Relaxed point defects in Ta5NbC4 (C2/m)

Each is one defect in a periodic cell, named by the atoms that it adds and removes. Nearby atoms may have rearranged, and its site needn't be the most stable one. Unless it was free, the lattice is the bulk crystal's, which may come from another functional.

Co in place of one Ta atom (C24CoNb6Ta29), relaxed in PBEsol:
60
Lattice="2.9552 0 -12.068 8.2586 -4.644 -6.036 -16.5171 0 12.0721" pbc="T T T"
C 8.336 -4.642 -15.602
Ta 5.468 -4.642 -13.103
C 2.553 -4.642 -10.59
C 2.552 -1.545 -10.586
Ta 4.692 -4.642 -10.001
C 6.859 -4.642 -9.582
C 0.076 -3.101 -9.561
Nb 2.223 -3.096 -9.047
C 4.367 -3.091 -8.54
Ta -0.256 -4.642 -8.092
Ta -0.252 -1.55 -8.091
C 1.882 -4.642 -7.503
C 1.897 -1.552 -7.505
Ta 3.999 -4.642 -7.06
Ta -2.773 -3.081 -7.03
Ta -5.297 -4.641 -6.025
Ta 1.427 -3.107 -6.026
Ta -1.042 -1.557 -5.003
Co -0.912 -4.642 -4.845
C 1.063 -4.642 -4.576
C -5.706 -3.094 -4.55
C 1.074 -1.547 -4.55
Ta 3.219 -4.642 -3.964
Ta -3.546 -3.094 -3.979
Ta 3.212 -1.542 -3.946
C -1.406 -3.113 -3.598
C -8.182 -1.539 -3.525
Nb -6.037 -4.642 -3.02
Nb 0.722 -3.105 -3.035
Nb -6.035 -1.543 -3.011
C -3.887 -4.642 -2.511
C 2.873 -3.091 -2.491
C -3.892 -1.548 -2.504
Ta -1.727 -4.642 -2.136
Ta -8.51 -3.09 -2.055
Ta -1.731 -1.531 -2.061
C 0.403 -4.642 -1.495
C -6.361 -3.088 -1.469
C 0.42 -1.552 -1.484
Ta -4.24 -3.096 -1.04
Ta -11.032 -1.558 -0.994
Ta -6.764 -4.642 0.006
Ta -0.011 -3.099 -0.011
Ta -6.831 -1.534 0.01
Ta -2.52 -4.642 1.032
Ta -9.3 -3.082 1.033
Ta -2.52 -1.553 1.041
C -7.185 -3.093 1.486
Ta -5.047 -3.098 2.09
Ta -11.804 -1.545 2.057
C -9.665 -1.527 2.438
Nb -7.516 -4.642 3.025
Nb -7.537 -1.534 3.001
C -5.385 -1.549 3.545
C -5.365 -4.642 3.578
Ta -9.989 -3.108 3.975
C -7.838 -3.087 4.552
Ta -12.499 -1.543 4.996
Ta -8.269 -1.54 6.025
Ta -10.778 -3.087 7.077

Co in place of one Nb atom (C24CoNb5Ta30), relaxed in PBEsol:
60
Lattice="2.9552 0 -12.068 8.2586 -4.644 -6.036 -16.5171 0 12.0721" pbc="T T T"
Ta 2.965 -3.092 -12.073
Ta 7.211 -3.095 -11.029
C 2.547 -1.506 -10.546
Ta 4.678 -1.534 -9.992
C 0.079 -3.092 -9.577
C 0.136 0 -9.552
Nb 2.216 -3.071 -9.051
Co 2.216 0 -9.051
C 4.354 -3.092 -8.525
Ta -0.245 -1.534 -8.11
C 1.886 -1.506 -7.556
Ta -2.778 -3.095 -7.073
Ta -2.779 0 -7.064
Ta 1.468 -3.092 -6.029
Ta -5.293 -1.552 -6.037
Ta 1.472 0 -6.044
Ta 5.768 -3.12 -4.982
Ta -1.047 -1.549 -4.993
C 1.072 -1.549 -4.558
C -5.711 -3.138 -4.51
C -5.711 0 -4.548
Ta -3.58 -3.11 -3.956
Ta 3.217 -1.551 -3.972
Ta -3.575 0 -3.954
C -1.409 -3.098 -3.534
C -8.18 -1.552 -3.541
C -1.406 0 -3.53
Nb 0.739 -3.098 -3.017
Nb -6.042 -1.573 -3.015
Nb 0.739 0 -3.017
C 2.887 -3.098 -2.5
C -3.905 -1.552 -2.489
Ta -8.504 -3.11 -2.074
Ta -1.739 -1.551 -2.062
Ta -8.51 0 -2.076
C -6.373 -3.138 -1.52
C 0.406 -1.549 -1.476
C -6.373 0 -1.482
Ta -4.29 -3.12 -1.052
Ta -11.037 -1.549 -1.037
Ta -4.268 0 -1.031
Ta -6.791 -1.552 0.007
Ta -13.556 0 0.014
Ta -9.306 0 1.034
Ta -2.491 -1.524 1.054
C -7.187 -3.095 1.479
C -7.175 0 1.47
Ta -5.042 -3.093 2.064
Ta -5.053 0 2.069
C -9.668 -1.546 2.502
Nb -7.52 -1.546 3.019
C -5.372 -1.546 3.536
C -12.22 0 3.522
Ta -9.997 -3.093 3.974
Ta -9.986 0 3.97
C -7.853 -3.095 4.56
C -7.865 0 4.568
Ta -12.549 -1.524 4.985
Ta -10.771 0 7.069
C -13.633 0 9.568

Co in place of one C atom (C23CoNb6Ta30), relaxed in PBEsol:
60
Lattice="2.9552 0 -12.068 8.2586 -4.644 -6.036 -16.5171 0 12.0721" pbc="T T T"
C 8.347 -4.642 -15.601
Ta 5.472 -4.642 -13.116
Ta 2.961 -3.101 -12.056
C 2.558 -4.642 -10.582
C 2.551 -1.551 -10.591
Ta 4.703 -4.642 -10
Ta 4.673 -1.562 -9.976
C 6.862 -4.642 -9.562
C 0.083 -3.1 -9.556
Nb 2.23 -3.097 -9.056
C 4.365 -3.1 -8.519
Ta -0.226 -4.642 -8.066
Ta 6.514 -3.106 -8.082
Ta -0.253 -1.546 -8.093
C 1.9 -4.642 -7.514
C 1.912 -1.507 -7.546
Ta 4.002 -4.642 -7.068
Ta -2.77 -3.084 -7.067
Ta 1.546 -2.96 -6.104
Ta -5.273 -4.642 -6.027
Ta -5.298 -1.539 -6.02
Ta -1.331 -4.642 -4.996
Ta -1.03 -1.547 -4.984
Co 0.944 -4.642 -4.749
C -5.707 -3.089 -4.555
C 1.086 -1.534 -4.546
Ta 3.273 -4.642 -3.959
Ta -3.586 -3.078 -3.94
C -1.424 -3.077 -3.516
C -8.175 -1.54 -3.52
Nb -6.032 -4.642 -3.028
Nb 0.729 -3.053 -2.966
Nb -6.028 -1.542 -3.02
C -3.901 -4.642 -2.493
C 2.898 -3.095 -2.509
C -3.893 -1.539 -2.483
Ta -1.731 -4.642 -2.05
Ta -8.512 -3.094 -2.057
Ta -1.744 -1.533 -2.046
C 0.403 -4.642 -1.477
C -6.346 -3.133 -1.51
C 0.409 -1.546 -1.476
Ta -4.217 -3.102 -1.021
Ta -11.029 -1.555 -1.03
Ta -6.713 -1.679 -0.068
Ta -6.761 -4.642 0.007
Ta -2.518 -4.642 1.039
Ta -2.509 -1.546 1.04
Ta -9.289 -3.092 1.051
C -7.173 -3.106 1.49
Ta -5.029 -3.103 2.084
C -9.683 -1.562 2.52
Nb -7.508 -4.642 3.012
Nb -7.529 -1.586 3.07
C -5.363 -4.642 3.548
C -5.36 -1.545 3.527
C -7.849 -3.093 4.56
Ta -12.475 -1.538 5.015
Ta -10.767 -3.093 7.076
Ta -13.288 -1.536 8.12
